Relaxed surfaces of RhHg4 (Im-3m)

Miller indices refer to the conventional cell with roughly a = 6.2 Å. A slab's termination, or an adsorbate's site, needn't be the most stable one. Unless it was free, the lattice is the bulk crystal's, which may come from another functional.

A (110) slab with O added as an adsorbate (8 Hg, 1 O and 2 Rh atoms), relaxed in RPBE with the first 6 atoms held:
11
Lattice="5.5828 0 0 -1.8609 5.2635 0 0 0 23.4566" pbc="T T F"
Hg 3.545 5.013 5.531
Hg 4.462 2.368 8.114
Hg 0.745 4.996 8.114
Rh 3.536 5.001 8.289
Hg 0.743 1.051 10.481
Hg 2.604 3.683 10.476
Rh 1.525 2.594 12.729
Hg 4.363 2.375 12.819
Hg 2.24 0.124 13.118
O 1.56 3.867 14.107
Hg 0.881 2.779 18.172

A (110) slab with OH added as an adsorbate (1 H, 8 Hg, 1 O and 2 Rh atoms), relaxed in RPBE with the first 6 atoms held:
12
Lattice="5.5828 0 0 -1.8609 5.2635 0 0 0 23.4566" pbc="T T F"
Hg 3.545 5.013 5.531
Hg 4.462 2.368 8.114
Hg 0.745 4.996 8.114
Rh 3.536 5.001 8.289
Hg 0.743 1.051 10.481
Hg 2.604 3.683 10.476
Rh 1.674 2.374 12.675
Hg 4.462 2.376 13.027
Hg 0.747 5.014 13.022
Hg 1.624 2.506 15.302
O 1.361 2.782 17.343
H 1.998 2.217 17.817

A (110) slab with OH added as an adsorbate (1 H, 8 Hg, 1 O and 2 Rh atoms), relaxed in RPBE with the first 6 atoms held:
12
Lattice="5.5828 0 0 -1.8609 5.2635 0 0 0 23.4566" pbc="T T F"
Hg 3.545 5.013 5.531
Hg 4.462 2.368 8.114
Hg 0.745 4.996 8.114
Rh 3.536 5.001 8.289
Hg 0.743 1.051 10.481
Hg 2.604 3.683 10.476
Rh 1.673 2.371 12.73
Hg 4.472 2.355 12.78
Hg 0.761 5.002 12.777
O 1.816 2.273 14.725
H 1.11 2.784 15.156
Hg 3.533 0.457 17.934

A (110) slab with OH added as an adsorbate (1 H, 8 Hg, 1 O and 2 Rh atoms), relaxed in RPBE with the first 6 atoms held:
12
Lattice="5.5828 0 0 -1.8609 5.2635 0 0 0 23.4566" pbc="T T F"
Hg 3.545 5.013 5.531
Hg 4.462 2.368 8.114
Hg 0.745 4.996 8.114
Rh 3.536 5.001 8.289
Hg 0.743 1.051 10.481
Hg 2.604 3.683 10.476
Hg 4.5 2.253 12.676
Rh 1.708 2.417 12.726
Hg 0.626 4.993 12.681
O 2.69 3.775 14.122
H 2.459 3.417 14.997
Hg 0.73 1.036 15.182

A (110) slab (8 Hg and 2 Rh atoms), relaxed in RPBE with the first 6 atoms held:
10
Lattice="5.5828 0 0 -1.8609 5.2635 0 0 0 23.4566" pbc="T T F"
Hg 3.545 5.013 5.531
Hg 4.462 2.368 8.114
Hg 0.745 4.996 8.114
Rh 3.536 5.001 8.289
Hg 0.743 1.051 10.481
Hg 2.604 3.683 10.476
Rh 1.675 2.374 12.66
Hg 4.466 2.37 12.82
Hg 0.744 5.005 12.821
Hg 1.681 2.397 15.41
